Relaxed structures: Fm-3m SrF2(111) on Fd-3m C(110)

5 cells of SrF2(111) on 8 of C(110), with [1-21] along [001]; the film is strained by +0.7% and −1.4% in the plane and +0.4% along its normal. The learned potential PET-MAD placed the film on the substrate, for up to three pairs of terminations. DFT then relaxed up to 6 Å on each side of the interface, with the rest of the substrate held and the rest of the film rigid, and the same atoms of each slab alone.

The interface (176 C, 60 F, 16 H and 30 Sr atoms), relaxed in r2SCAN+rVV10:
282
Lattice="0 7.1176 0 -10.0658 -3.5588 0 0 0 48" pbc="T T F"
H -7.551 -2.362 7.1
H -8.808 -0.309 7.1
H -6.292 -0.309 7.1
H -3.775 -0.309 7.1
H -1.259 -0.309 7.1
H -7.551 1.197 7.1
H -5.034 1.197 7.1
H -2.518 1.197 7.1
H -0.001 1.197 7.1
H -8.808 3.25 7.1
H -6.292 3.25 7.1
H -3.775 3.25 7.1
H -1.259 3.25 7.1
H -5.034 4.755 7.1
H -2.518 4.755 7.1
H -0.001 4.755 7.1
C -7.55 -1.761 8.011
C -5.033 -1.761 8.011
C -8.808 -0.909 8.012
C -6.291 -0.909 8.012
C -3.775 -0.909 8.012
C -7.55 1.797 8.011
C -5.033 1.797 8.011
C -2.517 1.797 8.011
C 0 1.797 8.011
C -8.808 2.65 8.012
C -6.291 2.65 8.012
C -3.775 2.65 8.012
C -1.258 2.65 8.012
C -2.517 5.356 8.011
C 0 5.356 8.011
C -1.258 6.209 8.012
C -8.808 0.003 9.24
C -6.292 0.003 9.24
C -3.775 0.003 9.24
C -1.259 0.003 9.24
C -7.55 0.886 9.24
C -5.033 0.886 9.24
C -2.517 0.886 9.24
C 0 0.886 9.24
C -8.808 3.561 9.24
C -6.292 3.561 9.24
C -3.775 3.561 9.24
C -1.259 3.561 9.24
C -7.55 4.444 9.24
C -5.033 4.444 9.24
C -2.517 4.444 9.24
C 0 4.444 9.24
C -7.549 -1.78 10.496
C -8.808 -0.89 10.496
C -6.292 -0.89 10.496
C -3.775 -0.89 10.496
C -7.549 1.778 10.496
C -5.033 1.778 10.496
C -2.516 1.778 10.496
C 0 1.778 10.496
C -8.808 2.669 10.496
C -6.292 2.669 10.496
C -3.775 2.669 10.496
C -1.259 2.669 10.496
C -5.033 5.337 10.496
C -2.516 5.337 10.496
C 0 5.337 10.496
C -1.259 6.228 10.496
C -7.549 -2.669 11.75
C -8.808 0 11.75
C -6.291 0 11.75
C -3.775 0 11.75
C -1.258 0 11.75
C -7.549 0.89 11.75
C -5.033 0.89 11.75
C -2.517 0.89 11.75
C 0 0.89 11.75
C -8.808 3.559 11.75
C -6.291 3.559 11.75
C -3.775 3.559 11.75
C -1.258 3.559 11.75
C -5.033 4.449 11.75
C -2.517 4.449 11.75
C 0 4.449 11.75
C -7.549 -1.779 13.008
C -5.033 -1.779 13.008
C -8.808 -0.89 13.008
C -6.291 -0.89 13.008
C -3.775 -0.89 13.008
C -7.549 1.779 13.008
C -5.033 1.779 13.008
C -2.517 1.779 13.008
C 0 1.779 13.008
C -8.808 2.669 13.008
C -6.291 2.669 13.008
C -3.775 2.669 13.008
C -1.258 2.669 13.008
C -2.517 5.338 13.008
C 0 5.338 13.008
C -1.258 6.228 13.008
C -7.549 -2.669 14.267
C -8.808 0 14.267
C -6.291 0 14.267
C -3.775 0 14.267
C -1.258 0 14.267
C -7.549 0.89 14.267
C -5.033 0.89 14.267
C -2.517 0.89 14.267
C 0 0.89 14.267
C -8.808 3.559 14.267
C -6.291 3.559 14.267
C -3.775 3.559 14.267
C -1.258 3.559 14.267
C -5.033 4.449 14.267
C -2.517 4.449 14.267
C 0 4.449 14.267
C -7.549 -1.779 15.525
C -5.033 -1.779 15.525
C -8.808 -0.89 15.525
C -6.291 -0.89 15.525
C -3.775 -0.89 15.525
C -7.549 1.779 15.525
C -5.033 1.779 15.525
C -2.517 1.779 15.525
C 0 1.779 15.525
C -8.808 2.669 15.525
C -6.291 2.669 15.525
C -3.775 2.669 15.525
C -1.258 2.669 15.525
C -2.517 5.338 15.525
C 0 5.338 15.525
C -1.258 6.228 15.525
C -7.549 -2.669 16.783
C -8.808 0 16.783
C -6.291 0 16.783
C -3.775 0 16.783
C -1.258 0 16.783
C -7.549 0.89 16.783
C -5.033 0.89 16.783
C -2.517 0.89 16.783
C 0 0.89 16.783
C -8.808 3.559 16.783
C -6.291 3.559 16.783
C -3.775 3.559 16.783
C -1.258 3.559 16.783
C -5.033 4.449 16.783
C -2.517 4.449 16.783
C 0 4.449 16.783
C -7.553 -1.779 18.038
C -5.037 -1.776 18.033
C -8.807 -0.894 18.036
C -6.293 -0.896 18.041
C -3.776 -0.895 18.034
C -10.062 1.781 18.037
C -7.547 1.78 18.038
C -5.032 1.78 18.038
C -2.517 1.782 18.038
C -0.002 1.779 18.038
C -8.807 2.665 18.037
C -6.29 2.668 18.039
C -3.775 2.668 18.041
C -1.259 2.667 18.038
C -2.514 5.343 18.032
C -1.256 6.221 18.042
C -8.804 0.035 19.325
C -6.287 0.023 19.333
C -3.776 0.003 19.291
C -1.262 0.024 19.333
C -7.542 0.85 19.331
C -5.033 0.848 19.325
C -2.519 0.847 19.325
C -0.007 0.848 19.331
C -10.058 0.86 19.324
C -8.81 3.593 19.326
C -6.291 3.607 19.33
C -3.773 3.6 19.329
C -1.257 3.605 19.331
C -7.557 4.418 19.325
C -5.027 4.439 19.326
C -2.52 4.44 19.325
C -7.573 -1.685 20.401
C -5.07 -1.686 20.416
C -8.813 -0.996 20.377
C -6.3 -1.001 20.438
C -10.042 1.874 20.4
C -7.537 1.887 20.377
C -5.029 1.882 20.388
C -2.521 1.882 20.386
C -0.012 1.886 20.377
C -8.802 2.562 20.378
C -6.288 2.564 20.371
C -3.775 2.573 20.409
C -1.26 2.562 20.37
C -2.479 5.433 20.414
C -1.248 6.117 20.436
C -3.775 -0.926 20.498
F -3.775 -0.176 21.744
F -9.782 -3.197 22.878
F -7.854 0.362 22.877
F -5.828 3.934 22.875
F -1.743 3.935 22.871
Sr -9.839 -0.865 23.487
Sr -5.931 -0.879 23.508
Sr -7.797 2.694 23.487
Sr -3.785 2.904 23.481
Sr -1.639 6.239 23.509
F -5.6 1.44 24.25
F -1.97 1.441 24.25
F -3.785 5.274 24.283
F -7.835 -2.046 24.399
F -9.802 1.512 24.399
F -9.871 -0.859 25.965
F -5.817 -0.829 25.99
F -7.765 2.7 25.964
F -3.785 2.804 25.952
F -1.753 6.289 25.99
Sr -7.823 -2.035 26.827
Sr -9.813 1.523 26.827
Sr -5.78 1.533 26.794
Sr -1.79 1.533 26.794
Sr -3.785 5.12 26.815
F -9.825 -3.22 27.649
F -7.811 0.339 27.649
F -3.785 0.338 27.649
F -5.798 3.897 27.649
F -1.772 3.897 27.649
F -7.811 -2.013 29.311
F -9.824 1.545 29.311
F -5.798 1.545 29.311
F -1.772 1.545 29.311
F -3.785 5.104 29.311
Sr -9.825 -3.21 30.154
Sr -7.811 0.349 30.154
Sr -3.785 0.349 30.154
Sr -5.798 3.908 30.154
Sr -1.772 3.908 30.154
F -9.825 -0.848 30.996
F -5.798 -0.848 30.996
F -7.811 2.711 30.996
F -3.785 2.711 30.996
F -1.772 6.27 30.996
F -9.824 -3.2 32.659
F -7.811 0.359 32.659
F -3.785 0.359 32.659
F -5.798 3.918 32.659
F -1.772 3.918 32.659
Sr -9.825 -0.838 33.502
Sr -5.798 -0.838 33.502
Sr -7.811 2.721 33.502
Sr -3.785 2.721 33.502
Sr -1.772 6.28 33.502
F -7.811 -2.034 34.344
F -9.825 1.525 34.344
F -5.798 1.525 34.344
F -1.772 1.525 34.344
F -3.785 5.084 34.344
F -9.824 -0.827 36.007
F -5.798 -0.827 36.007
F -7.811 2.732 36.007
F -3.785 2.732 36.007
F -1.772 6.29 36.007
Sr -7.813 -2.022 36.851
Sr -9.826 1.537 36.851
Sr -5.8 1.537 36.851
Sr -1.773 1.537 36.851
Sr -3.787 5.096 36.851
F -9.823 -3.216 37.698
F -7.81 0.343 37.698
F -3.784 0.343 37.698
F -5.797 3.901 37.698
F -1.77 3.902 37.698
F -7.808 -2.007 39.332
F -9.821 1.551 39.332
F -5.794 1.551 39.332
F -1.768 1.551 39.332
F -3.781 5.11 39.332
Sr -9.823 -3.202 40.179
Sr -7.81 0.356 40.179
Sr -3.783 0.356 40.179
Sr -5.796 3.915 40.179
Sr -1.77 3.915 40.179
F -9.82 -0.83 41.004
F -5.794 -0.83 41.004
F -7.807 2.729 41.004
F -3.781 2.729 41.004
F -1.768 6.288 41.004

The strained slab of Fm-3m SrF2(111) alone (60 F and 30 Sr atoms), relaxed in r2SCAN+rVV10:
90
Lattice="0 7.1176 0 -10.0658 -3.5588 0 0 0 32" pbc="T T F"
F -9.818 -3.303 6.822
F -7.805 0.258 6.825
F -3.778 0.254 6.822
F -5.793 3.814 6.821
F -1.766 3.814 6.822
Sr -9.82 -0.933 7.65
Sr -7.808 2.625 7.648
Sr -3.781 2.626 7.649
Sr -1.767 6.184 7.649
Sr -5.794 -0.933 7.65
F -7.806 -2.127 8.497
F -9.821 1.432 8.498
F -5.793 1.431 8.498
F -1.768 1.432 8.498
F -3.779 4.99 8.497
F -9.821 -0.917 10.13
F -5.795 -0.917 10.131
F -7.808 2.642 10.131
F -3.781 2.642 10.13
F -1.769 6.202 10.131
Sr -7.81 -2.111 10.98
Sr -9.823 1.448 10.979
Sr -5.796 1.448 10.979
Sr -1.77 1.448 10.979
Sr -3.783 5.006 10.979
F -9.822 -3.305 11.824
F -7.809 0.254 11.824
F -3.783 0.254 11.824
F -5.796 3.813 11.824
F -1.769 3.813 11.824
F -7.809 -2.098 13.486
F -9.822 1.461 13.486
F -5.796 1.461 13.486
F -1.769 1.461 13.486
F -3.783 5.019 13.486
Sr -9.822 -3.295 14.329
Sr -7.809 0.264 14.329
Sr -3.783 0.264 14.329
Sr -5.796 3.823 14.329
Sr -1.769 3.823 14.329
F -9.822 -0.932 15.171
F -5.796 -0.932 15.171
F -7.809 2.626 15.171
F -3.783 2.626 15.171
F -1.769 6.185 15.171
F -9.822 -3.284 16.834
F -7.809 0.274 16.834
F -3.783 0.274 16.834
F -5.796 3.833 16.834
F -1.769 3.833 16.834
Sr -9.822 -0.922 17.677
Sr -5.796 -0.922 17.677
Sr -7.809 2.637 17.677
Sr -3.783 2.637 17.677
Sr -1.769 6.195 17.677
F -7.809 -2.119 18.519
F -9.822 1.44 18.519
F -5.796 1.44 18.519
F -1.769 1.44 18.519
F -3.783 4.999 18.519
F -9.822 -0.912 20.182
F -5.796 -0.912 20.182
F -7.809 2.647 20.182
F -3.783 2.647 20.182
F -1.769 6.206 20.182
Sr -7.811 -2.107 21.026
Sr -9.824 1.452 21.026
Sr -5.797 1.452 21.026
Sr -1.771 1.452 21.026
Sr -3.784 5.011 21.026
F -9.821 -3.301 21.873
F -7.808 0.258 21.873
F -3.781 0.258 21.873
F -5.794 3.817 21.873
F -1.768 3.817 21.873
F -7.805 -2.092 23.507
F -9.818 1.467 23.507
F -5.792 1.467 23.507
F -1.766 1.467 23.507
F -3.779 5.025 23.507
Sr -9.82 -3.287 24.354
Sr -7.807 0.272 24.354
Sr -3.781 0.272 24.354
Sr -5.794 3.83 24.354
Sr -1.768 3.83 24.354
F -9.818 -0.915 25.179
F -5.792 -0.915 25.179
F -7.805 2.644 25.179
F -3.779 2.644 25.179
F -1.766 6.203 25.179
